Relaxed structures from a DFT study of these cases:
- a 2-atom Al cluster on monolayer 1T-PtSe2
- a single Al adatom on monolayer 1T-PtSe2
- a 3-atom Al cluster on monolayer 1T-PtSe2
- a 4-atom Al cluster on monolayer 1T-PtSe2
- a 5-atom Al cluster on monolayer 1T-PtSe2
- a 6-atom Al cluster on monolayer 1T-PtSe2

They can include metastable forms and reference structures, such as a clean host or a free molecule. Learned potentials proposed many of the starting structures, and made any amorphous part.

A slab (Al3Pt16Se32, net moment 1 μB), relaxed in r2SCAN+rVV10:
51
Lattice="14.7368 0 0 7.3684 12.7624 0 0 0 21.2" pbc="T T F"
Se 13.112 5.191 1.734
Se 11.103 2.079 1.886
Se 14.751 2.114 1.899
Se 5.343 5.191 1.872
Se 16.614 5.342 1.918
Se 14.725 8.505 1.928
Se 18.422 8.468 1.938
Se 16.568 11.7 1.939
Se 20.286 11.786 1.904
Se 9.234 11.896 1.862
Se 3.739 2.108 1.986
Se 7.347 2.123 1.991
Se 9.162 5.349 2.011
Se 11.002 8.521 2.038
Se 12.875 11.694 2.011
Se 7.426 8.46 2.08
Pt 1.853 3.199 3.231
Pt 9.254 3.171 3.239
Pt 12.922 3.177 3.214
Pt 11.106 6.339 3.226
Pt 14.753 6.366 3.225
Pt 20.249 9.588 3.227
Pt 3.684 0.044 3.338
Pt 14.753 0.074 3.272
Pt 5.505 3.17 3.349
Pt 18.385 6.351 3.307
Pt 12.911 9.539 3.307
Pt 16.576 9.558 3.252
Pt 14.741 12.754 3.308
Pt 18.423 12.758 3.264
Pt 7.316 6.335 3.375
Pt 9.208 9.636 3.364
Al 9.273 7.367 4.317
Se 11.105 4.239 4.537
Se 14.744 4.253 4.54
Se 1.833 1.118 4.618
Se 9.239 1.061 4.592
Se 12.876 1.085 4.607
Se 3.64 4.239 4.635
Se 12.912 7.377 4.574
Se 16.546 7.455 4.621
Se 14.763 10.609 4.606
Se 18.417 10.628 4.559
Se 5.557 1.046 4.695
Se 7.406 4.166 4.686
Se 5.438 7.492 4.679
Se 7.253 10.738 4.687
Se 11.117 10.689 4.745
Al 9.128 9.754 5.895
Al 6.929 6.181 6.164
Se 9.065 7.522 6.758

A slab (Al3Pt16Se32, net moment 0.5 μB), relaxed in r2SCAN+rVV10:
51
Lattice="14.7368 0 0 7.3684 12.7624 0 0 0 21.2" pbc="T T F"
Se 18.69 8.411 1.732
Se 5.625 5.301 1.794
Se 3.674 2.09 1.922
Se 7.419 2.128 1.888
Se 9.275 5.317 1.935
Se 16.572 5.315 1.875
Se 11.059 2.063 2.011
Se 14.708 2.089 1.972
Se 12.873 5.327 2.016
Se 7.44 8.541 1.967
Se 20.221 11.682 2.047
Se 11.112 8.505 2.115
Se 14.705 8.611 2.137
Se 9.211 11.674 2.057
Se 12.869 11.721 2.104
Se 16.491 11.641 2.156
Pt 3.768 6.335 3.124
Pt 5.543 3.207 3.173
Pt 16.576 3.191 3.232
Pt 7.404 6.368 3.217
Pt 9.227 3.185 3.277
Pt 12.888 3.167 3.313
Pt 14.752 6.364 3.279
Pt 5.56 9.527 3.305
Pt 16.677 9.461 3.3
Pt 22.082 12.75 3.346
Pt 3.661 0.054 3.365
Pt 7.306 0.095 3.377
Pt 11.047 6.353 3.373
Pt 9.207 9.544 3.392
Pt 18.378 12.741 3.392
Pt 12.862 9.635 3.507
Se 3.713 4.254 4.508
Se 7.355 4.255 4.534
Se 5.552 7.364 4.531
Se 1.803 1.123 4.642
Se 5.463 1.221 4.647
Se 14.759 4.236 4.586
Se 16.69 7.27 4.564
Se 9.182 1.117 4.676
Se 12.885 1.06 4.667
Se 11.044 4.216 4.654
Se 9.179 7.394 4.671
Se 7.348 10.621 4.691
Se 18.432 10.557 4.707
Se 13.009 7.402 4.83
Se 10.896 10.726 4.847
Se 14.332 11.087 5.173
Al 16.081 9.515 5.712
Al 12.668 9.639 6.286
Al 14.418 7.758 7.18

A slab (Al3Pt16Se32, net moment 0.5 μB), relaxed in r2SCAN+rVV10:
51
Lattice="14.7368 0 0 7.3684 12.7624 0 0 0 21.2" pbc="T T F"
Se 7.137 1.947 1.757
Se 3.632 2.087 1.819
Se 14.709 2.098 1.904
Se 5.533 5.317 1.929
Se 16.592 5.335 1.932
Se 9.177 11.647 1.923
Se 7.381 8.484 2.014
Se 11.044 8.508 2.048
Se 18.405 8.534 1.99
Se 12.898 11.628 1.963
Se 16.585 11.725 2.044
Se 20.212 11.715 1.999
Se 11.037 2.209 2.127
Se 9.292 5.277 2.138
Se 12.91 5.355 2.079
Se 14.714 8.517 2.068
Pt 5.456 3.141 3.182
Pt 1.845 3.175 3.2
Pt 11.029 12.746 3.21
Pt 9.059 3.127 3.285
Pt 3.693 6.38 3.272
Pt 7.365 6.368 3.331
Pt 9.206 9.592 3.336
Pt 20.255 9.578 3.312
Pt 14.683 12.746 3.31
Pt 22.098 12.754 3.266
Pt 11.064 0.032 3.375
Pt 12.986 3.204 3.364
Pt 14.788 6.374 3.361
Pt 12.868 9.593 3.387
Pt 16.581 9.588 3.356
Pt 11.109 6.392 3.454
Se 1.849 1.069 4.535
Se 5.447 1.062 4.548
Se 3.666 4.227 4.553
Se 7.199 4.233 4.637
Se 5.506 7.441 4.621
Se 7.354 10.657 4.637
Se 9.154 1.043 4.717
Se 12.949 1.071 4.659
Se 14.873 4.239 4.651
Se 16.634 7.439 4.655
Se 14.733 10.649 4.698
Se 18.436 10.639 4.664
Se 11.021 10.696 4.651
Se 9.191 7.505 4.774
Se 12.972 7.527 4.85
Se 11.569 4.391 5.039
Al 9.38 3.469 5.728
Al 11.036 6.615 6.234
Al 10.948 4.346 7.688

A slab (Al3Pt16Se32, net moment 1 μB), relaxed in r2SCAN+rVV10:
51
Lattice="14.7368 0 0 7.3684 12.7624 0 0 0 21.2" pbc="T T F"
Se 13.091 5.205 1.743
Se 11.078 2.121 1.885
Se 14.742 2.097 1.893
Se 5.359 5.202 1.873
Se 16.611 5.339 1.903
Se 14.718 8.511 1.925
Se 18.43 8.463 1.938
Se 16.569 11.701 1.912
Se 20.318 11.738 1.913
Se 9.23 11.875 1.874
Se 3.73 2.104 1.965
Se 7.354 2.131 1.983
Se 9.156 5.355 2.046
Se 12.878 11.691 2
Se 7.428 8.455 2.122
Se 10.996 8.521 2.062
Pt 11.065 0.001 3.222
Pt 1.849 3.198 3.214
Pt 12.917 3.181 3.21
Pt 14.752 6.37 3.214
Pt 16.579 9.562 3.234
Pt 3.688 0.041 3.324
Pt 14.754 0.065 3.283
Pt 5.503 3.166 3.33
Pt 9.246 3.17 3.261
Pt 11.1 6.344 3.253
Pt 18.382 6.349 3.297
Pt 12.912 9.542 3.311
Pt 20.246 9.581 3.255
Pt 14.746 12.754 3.29
Pt 7.311 6.33 3.413
Pt 9.211 9.636 3.393
Al 9.269 7.367 4.371
Se 14.746 4.254 4.528
Se 18.409 10.645 4.545
Se 9.249 1.044 4.573
Se 1.842 1.126 4.606
Se 12.866 1.084 4.591
Se 3.635 4.233 4.613
Se 11.11 4.239 4.554
Se 12.924 7.379 4.577
Se 16.544 7.461 4.607
Se 14.773 10.615 4.591
Se 5.56 1.043 4.675
Se 7.386 4.148 4.69
Se 5.425 7.483 4.688
Se 7.27 10.738 4.712
Se 11.135 10.702 4.735
Al 9.157 9.775 5.938
Al 6.94 6.189 6.227
Se 9.068 7.547 6.804

A slab (Al3Pt16Se32), relaxed in r2SCAN+rVV10:
51
Lattice="14.7368 0 0 7.3684 12.7624 0 0 0 21.2" pbc="T T F"
Se 14.738 8.502 1.924
Se 12.921 11.688 1.912
Se 16.587 11.704 1.929
Se 3.677 2.146 2.025
Se 7.36 2.141 1.98
Se 11.035 2.079 1.975
Se 14.761 2.115 2.019
Se 9.198 5.325 2.004
Se 12.933 5.362 1.973
Se 16.6 5.431 1.973
Se 11.048 8.504 1.966
Se 18.453 8.487 2.012
Se 20.166 11.627 1.963
Se 9.192 11.692 2.009
Se 5.507 5.315 2.071
Se 7.357 8.52 2.059
Pt 9.21 3.182 3.307
Pt 12.891 3.193 3.264
Pt 16.571 3.231 3.328
Pt 11.062 6.387 3.304
Pt 14.758 6.435 3.318
Pt 9.24 9.57 3.339
Pt 12.906 9.573 3.258
Pt 16.579 9.572 3.273
Pt 11.09 12.736 3.28
Pt 18.385 12.721 3.318
Pt 22.07 12.748 3.314
Pt 14.743 12.755 3.264
Pt 5.538 3.164 3.359
Pt 7.369 6.381 3.366
Pt 18.407 6.406 3.388
Pt 20.232 9.572 3.377
Se 5.547 1.016 4.635
Se 9.187 1.053 4.632
Se 11.069 4.246 4.6
Se 12.894 7.476 4.625
Se 11.099 10.63 4.627
Se 14.739 10.635 4.58
Se 1.962 0.979 4.741
Se 12.816 1.051 4.716
Se 7.39 4.236 4.669
Se 14.7 4.329 4.717
Se 5.535 7.445 4.722
Se 9.239 7.439 4.66
Se 16.567 7.501 4.667
Se 18.37 10.62 4.663
Se 3.68 4.271 4.772
Se 7.356 10.628 4.75
Al 14.652 0.009 6.119
Al 16.514 3.227 6.112
Al 2.18 0.851 7.313

A slab (Al3Pt16Se32), relaxed in PBEsol:
51
Lattice="14.8016 0 0 7.4008 12.8186 0 0 0 21.2933" pbc="T T F"
Se 7.401 2.143 2.027
Se 11.073 2.079 2.029
Se 14.81 2.134 2.032
Se 3.701 2.167 2.03
Se 12.988 5.396 2.03
Se 16.668 5.448 2.031
Se 11.098 8.54 2.024
Se 14.807 8.537 1.989
Se 9.227 11.735 2.024
Se 12.996 11.726 1.953
Se 20.265 11.682 2.024
Se 16.661 11.75 1.988
Se 5.536 5.345 2.114
Se 9.24 5.347 2.061
Se 18.529 8.528 2.072
Se 7.389 8.554 2.11
Pt 9.248 3.194 3.333
Pt 12.943 3.209 3.272
Pt 16.639 3.242 3.318
Pt 11.109 6.417 3.333
Pt 12.964 9.615 3.286
Pt 16.652 9.613 3.307
Pt 11.143 12.794 3.252
Pt 14.808 12.808 3.287
Pt 22.165 12.81 3.31
Pt 5.56 3.182 3.362
Pt 7.403 6.408 3.391
Pt 18.49 6.431 3.411
Pt 14.823 6.459 3.355
Pt 9.276 9.617 3.356
Pt 20.327 9.614 3.406
Pt 18.47 12.776 3.352
Se 1.96 1.002 4.636
Se 5.554 1.024 4.605
Se 9.225 1.055 4.629
Se 11.121 4.261 4.592
Se 12.949 7.508 4.629
Se 11.139 10.699 4.603
Se 14.803 10.682 4.582
Se 12.893 1.06 4.687
Se 3.687 4.272 4.726
Se 7.414 4.252 4.659
Se 14.776 4.329 4.692
Se 5.56 7.474 4.714
Se 9.275 7.479 4.656
Se 16.645 7.527 4.67
Se 7.396 10.696 4.716
Se 18.457 10.664 4.667
Al 14.749 0.027 6.133
Al 16.6 3.238 6.137
Al 2.323 0.795 7.192

A slab (Al3Pt16Se32), relaxed in rev-vdW-DF2:
51
Lattice="14.8747 0 0 7.4374 12.8819 0 0 0 21.3984" pbc="T T F"
Se 11.129 2.09 2.007
Se 14.891 2.138 2.039
Se 3.712 2.167 2.04
Se 7.437 2.153 2.009
Se 9.288 5.372 2.037
Se 13.052 5.419 2.005
Se 16.751 5.471 2.004
Se 11.152 8.585 2.006
Se 14.876 8.584 1.963
Se 18.617 8.574 2.041
Se 20.372 11.745 2.005
Se 9.276 11.804 2.037
Se 13.042 11.794 1.952
Se 16.739 11.81 1.965
Se 5.565 5.368 2.087
Se 7.43 8.598 2.085
Pt 9.296 3.209 3.343
Pt 13.009 3.224 3.29
Pt 16.723 3.26 3.349
Pt 11.165 6.447 3.341
Pt 13.026 9.662 3.301
Pt 16.732 9.663 3.315
Pt 11.195 12.858 3.308
Pt 14.879 12.872 3.303
Pt 22.274 12.872 3.348
Pt 5.591 3.198 3.377
Pt 7.44 6.439 3.395
Pt 14.896 6.491 3.357
Pt 18.582 6.465 3.409
Pt 9.323 9.661 3.375
Pt 20.426 9.66 3.408
Pt 18.561 12.839 3.358
Se 11.175 4.283 4.634
Se 14.876 10.734 4.626
Se 1.964 1.009 4.742
Se 5.595 1.037 4.667
Se 9.274 1.059 4.669
Se 12.946 1.065 4.746
Se 7.454 4.276 4.699
Se 14.846 4.359 4.745
Se 5.585 7.511 4.747
Se 9.321 7.509 4.697
Se 13.017 7.541 4.667
Se 16.728 7.563 4.703
Se 11.196 10.736 4.666
Se 18.549 10.716 4.703
Se 3.718 4.307 4.775
Se 7.427 10.73 4.773
Al 16.7 3.31 6.23
Al 22.215 12.863 6.235
Al 2.322 0.805 7.328

A slab (Al3Pt16Se32), relaxed in PBEsol:
51
Lattice="14.8016 0 0 7.4008 12.8186 0 0 0 21.2933" pbc="T T F"
Se 7.19 1.969 1.83
Se 3.652 2.09 1.866
Se 14.773 2.107 1.946
Se 5.549 5.343 1.98
Se 16.669 5.359 1.978
Se 18.484 8.572 2.037
Se 9.221 11.7 1.969
Se 12.949 11.688 2.002
Se 20.303 11.763 2.038
Se 12.967 5.381 2.117
Se 7.408 8.524 2.055
Se 11.089 8.53 2.093
Se 14.781 8.554 2.108
Se 16.655 11.777 2.092
Se 11.085 2.221 2.171
Se 9.336 5.301 2.185
Pt 1.853 3.188 3.211
Pt 5.478 3.159 3.206
Pt 11.078 12.802 3.227
Pt 9.098 3.14 3.301
Pt 3.707 6.41 3.294
Pt 7.397 6.399 3.347
Pt 9.245 9.629 3.348
Pt 20.343 9.621 3.327
Pt 14.749 12.8 3.337
Pt 22.195 12.809 3.276
Pt 11.112 0.032 3.388
Pt 13.045 3.216 3.375
Pt 14.85 6.404 3.375
Pt 12.922 9.629 3.394
Pt 16.652 9.63 3.372
Pt 11.157 6.423 3.479
Se 1.854 1.073 4.522
Se 5.469 1.065 4.543
Se 3.676 4.245 4.542
Se 13.004 1.074 4.641
Se 7.233 4.255 4.614
Se 14.936 4.26 4.635
Se 5.529 7.477 4.611
Se 16.703 7.474 4.644
Se 7.387 10.704 4.617
Se 11.07 10.736 4.633
Se 18.515 10.688 4.65
Se 9.194 1.047 4.693
Se 9.226 7.531 4.744
Se 14.791 10.689 4.681
Se 13.032 7.553 4.816
Se 11.642 4.425 5.022
Al 9.43 3.503 5.75
Al 11.078 6.65 6.24
Al 11.063 4.346 7.687

A slab (Al3Pt16Se32, net moment 0.1 μB), relaxed in rev-vdW-DF2:
51
Lattice="14.8747 0 0 7.4374 12.8819 0 0 0 21.3984" pbc="T T F"
Se 7.218 1.978 1.808
Se 3.667 2.104 1.849
Se 14.845 2.121 1.933
Se 9.268 11.761 1.947
Se 5.575 5.367 1.961
Se 16.749 5.385 1.965
Se 7.447 8.567 2.035
Se 18.576 8.613 2.022
Se 13.011 11.75 1.977
Se 20.408 11.819 2.018
Se 13.026 5.41 2.114
Se 11.144 8.57 2.078
Se 14.855 8.592 2.091
Se 16.738 11.831 2.072
Se 11.138 2.228 2.159
Se 9.383 5.326 2.179
Pt 1.861 3.205 3.231
Pt 5.505 3.173 3.22
Pt 11.133 12.868 3.239
Pt 9.156 3.16 3.335
Pt 3.726 6.441 3.31
Pt 20.445 9.667 3.341
Pt 7.431 12.872 3.29
Pt 14.821 12.863 3.343
Pt 11.169 0.026 3.4
Pt 13.107 3.231 3.396
Pt 7.431 6.431 3.359
Pt 14.925 6.434 3.396
Pt 9.292 9.679 3.36
Pt 12.986 9.68 3.403
Pt 16.734 9.676 3.387
Pt 11.21 6.46 3.505
Se 1.865 1.077 4.569
Se 5.497 1.069 4.586
Se 3.698 4.266 4.591
Se 9.243 1.04 4.742
Se 13.07 1.075 4.689
Se 7.268 4.28 4.666
Se 15.008 4.28 4.689
Se 5.558 7.514 4.656
Se 16.787 7.51 4.692
Se 14.863 10.745 4.723
Se 18.608 10.738 4.697
Se 7.426 10.757 4.663
Se 11.125 10.794 4.674
Se 9.265 7.577 4.805
Se 13.105 7.601 4.875
Se 11.686 4.438 5.082
Al 9.469 3.494 5.806
Al 11.145 6.695 6.305
Al 11.106 4.361 7.787

A slab (Al4Pt16Se32), relaxed in r2SCAN+rVV10:
52
Lattice="14.7368 0 0 7.3684 12.7624 0 0 0 21.2" pbc="T T F"
Se 5.527 5.434 1.907
Se 7.394 8.495 1.918
Se 18.397 8.494 1.917
Se 9.113 11.642 1.908
Se 16.679 11.642 1.907
Se 20.264 11.727 1.917
Se 11.047 2.094 2.005
Se 14.742 2.094 2.005
Se 9.178 5.329 2.006
Se 12.895 5.318 1.997
Se 16.611 5.332 2.003
Se 11.026 8.529 2.006
Se 14.765 8.529 2.003
Se 3.695 2.122 2.064
Se 7.356 2.12 2.066
Se 12.895 11.711 2.064
Pt 5.527 9.572 3.232
Pt 9.212 3.191 3.323
Pt 12.894 3.179 3.315
Pt 16.576 3.193 3.321
Pt 5.526 3.315 3.31
Pt 7.348 6.427 3.312
Pt 11.042 6.387 3.315
Pt 14.748 6.388 3.315
Pt 18.442 6.427 3.311
Pt 9.161 9.568 3.312
Pt 12.895 9.569 3.321
Pt 16.629 9.567 3.31
Pt 10.946 12.701 3.31
Pt 14.844 12.7 3.31
Pt 18.45 12.722 3.311
Pt 22.077 12.722 3.311
Se 11.053 4.254 4.63
Se 14.736 4.255 4.629
Se 12.895 7.443 4.629
Se 5.526 7.505 4.62
Se 7.317 10.606 4.62
Se 18.474 10.605 4.619
Se 5.522 1.061 4.673
Se 12.895 1.05 4.654
Se 9.199 7.452 4.655
Se 16.591 7.452 4.654
Se 1.735 1.056 4.77
Se 9.317 1.054 4.77
Se 3.636 4.352 4.769
Se 7.413 4.351 4.771
Se 10.993 10.547 4.771
Se 14.797 10.546 4.769
Al 5.524 3.29 6.019
Al 10.959 12.708 6.024
Al 14.822 12.711 6.02
Al 5.522 1.062 7.425

A slab (Al4Pt16Se32), relaxed in r2SCAN+rVV10:
52
Lattice="14.7368 0 0 7.3684 12.7624 0 0 0 21.2" pbc="T T F"
Se 11.053 8.526 1.839
Se 9.226 11.691 1.839
Se 12.88 11.691 1.84
Se 7.342 2.102 2.006
Se 14.767 2.097 1.994
Se 3.688 2.169 1.963
Se 9.216 5.356 1.999
Se 12.883 5.359 1.994
Se 7.332 8.488 1.964
Se 14.776 8.491 1.962
Se 16.544 11.688 2.006
Se 20.298 11.685 2
Se 11.052 2.127 2.079
Se 5.538 5.31 2.068
Se 16.569 5.311 2.061
Se 18.421 8.522 2.068
Pt 9.217 9.576 3.2
Pt 12.889 9.576 3.199
Pt 11.053 12.755 3.2
Pt 1.851 3.158 3.346
Pt 9.198 3.199 3.329
Pt 12.908 3.199 3.318
Pt 14.713 6.405 3.346
Pt 11.051 6.46 3.271
Pt 7.436 12.722 3.271
Pt 14.67 12.724 3.277
Pt 18.422 12.747 3.33
Pt 5.518 3.159 3.357
Pt 3.684 6.381 3.382
Pt 7.391 6.405 3.353
Pt 5.558 9.579 3.353
Pt 16.548 9.58 3.356
Se 11.053 10.636 4.504
Se 1.896 1.004 4.609
Se 5.471 1.002 4.615
Se 9.236 7.523 4.612
Se 12.87 7.521 4.609
Se 7.448 10.618 4.613
Se 14.655 10.618 4.614
Se 3.68 4.232 4.687
Se 5.544 7.455 4.689
Se 16.558 7.453 4.686
Se 9.054 0.971 4.847
Se 13.054 0.966 4.837
Se 7.353 4.265 4.771
Se 14.752 4.263 4.757
Se 11.049 4.442 4.837
Se 18.422 10.615 4.772
Al 11.056 0.09 6.07
Al 9.291 3.146 6.068
Al 12.813 3.143 6.052
Al 11.06 2.131 7.794

A slab (Al4Pt16Se32), relaxed in r2SCAN+rVV10:
52
Lattice="14.7368 0 0 7.3684 12.7624 0 0 0 21.2" pbc="T T F"
Se 7.264 2.046 1.701
Se 3.585 2.185 1.705
Se 5.454 5.323 1.717
Se 7.285 8.556 1.739
Se 9.171 11.759 1.715
Se 12.914 11.83 1.701
Se 9.183 5.27 1.93
Se 11.081 8.555 1.929
Se 18.309 8.563 1.872
Se 20.16 11.768 1.871
Se 14.568 2.24 1.998
Se 16.397 5.408 1.999
Se 16.555 11.712 1.978
Se 11.107 2.294 2.322
Se 14.62 8.377 2.322
Se 12.886 5.322 2.561
Pt 3.649 0.048 3.042
Pt 5.467 3.197 3.043
Pt 14.707 0.003 3.141
Pt 7.254 6.41 3.079
Pt 18.403 6.406 3.143
Pt 20.198 9.61 3.136
Pt 9.129 9.657 3.076
Pt 7.316 0.03 3.19
Pt 16.568 3.197 3.173
Pt 11.012 0.021 3.341
Pt 9.074 3.206 3.335
Pt 16.54 9.596 3.341
Pt 12.814 9.682 3.334
Pt 10.951 6.44 3.604
Pt 13.021 3.055 3.784
Pt 14.917 6.339 3.785
Se 1.847 1.048 4.436
Se 5.446 1.11 4.403
Se 3.7 4.257 4.437
Se 5.479 7.482 4.436
Se 8.934 7.605 4.446
Se 7.314 10.658 4.435
Se 7.172 4.331 4.483
Se 10.889 10.768 4.479
Se 9.1 1.069 4.635
Se 18.425 10.633 4.574
Se 14.677 10.729 4.635
Se 12.967 0.792 4.719
Se 16.849 7.518 4.72
Se 15.09 4.05 5.011
Al 10.01 4.606 5.032
Al 12.073 8.171 5.03
Al 12.713 5.421 5.08
Se 11.846 3.472 6.087
Se 13.968 7.145 6.088
Al 10.181 6.887 6.414

A slab (Al4Pt16Se32), relaxed in PBEsol:
52
Lattice="14.8016 0 0 7.4008 12.8186 0 0 0 21.2933" pbc="T T F"
Se 11.099 2.102 2.047
Se 14.804 2.102 2.047
Se 12.951 5.341 2.043
Se 5.55 5.431 1.968
Se 9.22 5.356 2.046
Se 16.683 5.356 2.046
Se 7.417 8.537 1.957
Se 18.486 8.537 1.957
Se 11.073 8.566 2.046
Se 14.831 8.566 2.046
Se 9.174 11.706 1.969
Se 16.729 11.706 1.97
Se 20.352 11.77 1.958
Se 3.712 2.129 2.11
Se 7.389 2.129 2.11
Se 12.952 11.764 2.11
Pt 5.551 9.614 3.247
Pt 9.255 3.207 3.335
Pt 12.952 3.192 3.33
Pt 16.648 3.207 3.335
Pt 5.551 3.31 3.344
Pt 11.09 6.416 3.329
Pt 14.813 6.416 3.329
Pt 7.38 6.452 3.325
Pt 18.523 6.452 3.326
Pt 9.204 9.611 3.326
Pt 12.952 9.61 3.335
Pt 16.699 9.611 3.327
Pt 11.01 12.766 3.345
Pt 14.893 12.766 3.345
Pt 18.529 12.78 3.327
Pt 22.176 12.78 3.327
Se 12.951 1.053 4.636
Se 11.101 4.273 4.612
Se 14.802 4.273 4.613
Se 5.551 7.536 4.606
Se 9.238 7.485 4.636
Se 12.952 7.477 4.612
Se 16.665 7.485 4.636
Se 7.35 10.653 4.607
Se 18.553 10.653 4.607
Se 1.75 1.061 4.739
Se 5.55 1.068 4.674
Se 9.352 1.061 4.739
Se 3.657 4.364 4.738
Se 7.444 4.364 4.738
Se 11.044 10.598 4.739
Se 14.859 10.598 4.739
Al 5.551 3.309 6.052
Al 11.011 12.766 6.053
Al 14.891 12.767 6.053
Al 5.55 1.069 7.469

A slab (Al4Pt16Se32), relaxed in rev-vdW-DF2:
52
Lattice="14.8747 0 0 7.4374 12.8819 0 0 0 21.3984" pbc="T T F"
Se 7.453 8.579 1.94
Se 18.578 8.579 1.94
Se 20.453 11.826 1.94
Se 11.155 2.111 2.026
Se 14.875 2.111 2.026
Se 9.265 5.385 2.026
Se 13.015 5.367 2.023
Se 16.765 5.385 2.026
Se 5.578 5.453 1.956
Se 11.125 8.607 2.026
Se 14.906 8.606 2.026
Se 9.224 11.766 1.957
Se 16.807 11.766 1.956
Se 3.732 2.139 2.102
Se 7.423 2.139 2.103
Se 13.015 11.825 2.103
Pt 9.3 3.223 3.346
Pt 13.015 3.208 3.341
Pt 16.73 3.223 3.346
Pt 11.145 6.447 3.341
Pt 14.885 6.447 3.341
Pt 7.417 6.484 3.34
Pt 18.614 6.484 3.34
Pt 5.578 9.662 3.265
Pt 9.249 9.658 3.34
Pt 13.015 9.657 3.346
Pt 16.781 9.658 3.34
Pt 18.62 12.843 3.34
Pt 22.285 12.843 3.34
Pt 5.578 3.321 3.365
Pt 11.069 12.832 3.367
Pt 14.962 12.832 3.366
Se 5.578 1.073 4.748
Se 13.015 1.058 4.679
Se 11.156 4.294 4.656
Se 14.875 4.294 4.656
Se 9.283 7.522 4.679
Se 13.015 7.514 4.656
Se 16.747 7.522 4.679
Se 5.578 7.572 4.653
Se 7.387 10.706 4.654
Se 18.643 10.706 4.653
Se 1.753 1.069 4.795
Se 9.403 1.068 4.795
Se 3.67 4.388 4.794
Se 7.486 4.389 4.795
Se 11.098 10.645 4.795
Se 14.932 10.645 4.795
Al 5.578 3.341 6.125
Al 11.05 12.821 6.126
Al 14.98 12.821 6.125
Al 5.577 1.073 7.583

A slab (Al4Pt16Se32), relaxed in PBEsol:
52
Lattice="14.8016 0 0 7.4008 12.8186 0 0 0 21.2933" pbc="T T F"
Se 11.101 8.562 1.888
Se 9.265 11.742 1.888
Se 12.937 11.742 1.889
Se 7.373 2.11 2.048
Se 14.83 2.109 2.047
Se 3.701 2.175 2.009
Se 9.26 5.379 2.048
Se 12.942 5.379 2.047
Se 7.368 8.527 2.008
Se 14.835 8.527 2.008
Se 16.615 11.74 2.048
Se 20.389 11.74 2.048
Se 11.102 2.137 2.11
Se 5.564 5.334 2.109
Se 16.639 5.333 2.109
Se 18.502 8.561 2.109
Pt 9.258 9.618 3.216
Pt 12.945 9.618 3.217
Pt 11.101 12.811 3.217
Pt 9.244 3.209 3.344
Pt 12.959 3.209 3.343
Pt 11.101 6.489 3.293
Pt 7.469 12.779 3.293
Pt 14.733 12.779 3.292
Pt 18.502 12.81 3.344
Pt 1.859 3.174 3.369
Pt 5.542 3.174 3.369
Pt 3.7 6.409 3.394
Pt 7.423 6.432 3.369
Pt 14.78 6.432 3.369
Pt 5.581 9.621 3.369
Pt 16.621 9.621 3.369
Se 11.101 10.682 4.495
Se 1.905 1.01 4.602
Se 5.496 1.01 4.602
Se 9.274 7.555 4.602
Se 12.928 7.555 4.602
Se 7.479 10.663 4.602
Se 14.724 10.664 4.602
Se 3.701 4.255 4.671
Se 7.39 4.279 4.737
Se 14.811 4.278 4.736
Se 5.566 7.487 4.671
Se 16.636 7.487 4.671
Se 18.502 10.67 4.738
Se 9.093 0.976 4.806
Se 13.11 0.976 4.807
Se 11.101 4.457 4.807
Al 11.101 0.107 6.064
Al 12.857 3.15 6.063
Al 9.344 3.151 6.063
Al 11.1 2.135 7.803

A slab (Al4Pt16Se32), relaxed in rev-vdW-DF2:
52
Lattice="14.8747 0 0 7.4374 12.8819 0 0 0 21.3984" pbc="T T F"
Se 11.157 8.605 1.871
Se 9.312 11.8 1.871
Se 13.002 11.801 1.873
Se 7.419 2.12 2.039
Se 14.896 2.118 2.037
Se 3.719 2.18 1.983
Se 9.309 5.401 2.035
Se 13.001 5.401 2.036
Se 7.41 8.572 1.981
Se 14.903 8.572 1.982
Se 16.702 11.805 2.039
Se 20.488 11.803 2.036
Se 11.156 2.147 2.129
Se 5.591 5.359 2.08
Se 16.721 5.359 2.08
Se 18.593 8.603 2.08
Pt 9.304 9.666 3.232
Pt 13.009 9.666 3.233
Pt 11.156 12.874 3.233
Pt 11.155 6.519 3.309
Pt 7.505 12.842 3.31
Pt 14.809 12.844 3.312
Pt 1.87 3.19 3.374
Pt 5.568 3.19 3.375
Pt 9.286 3.228 3.38
Pt 13.027 3.227 3.378
Pt 3.718 6.441 3.396
Pt 7.458 6.466 3.373
Pt 14.853 6.465 3.374
Pt 5.61 9.667 3.373
Pt 16.703 9.667 3.375
Pt 18.594 12.868 3.38
Se 11.156 10.735 4.543
Se 1.915 1.017 4.645
Se 5.522 1.017 4.646
Se 9.317 7.591 4.645
Se 12.995 7.591 4.645
Se 7.514 10.714 4.645
Se 14.798 10.714 4.646
Se 3.718 4.276 4.706
Se 5.593 7.523 4.706
Se 16.718 7.523 4.706
Se 7.406 4.313 4.787
Se 14.905 4.312 4.785
Se 18.594 10.697 4.789
Se 9.135 0.979 4.892
Se 13.176 0.975 4.888
Se 11.152 4.482 4.886
Al 11.155 0.067 6.136
Al 9.355 3.185 6.134
Al 12.95 3.183 6.128
Al 11.156 2.147 7.886
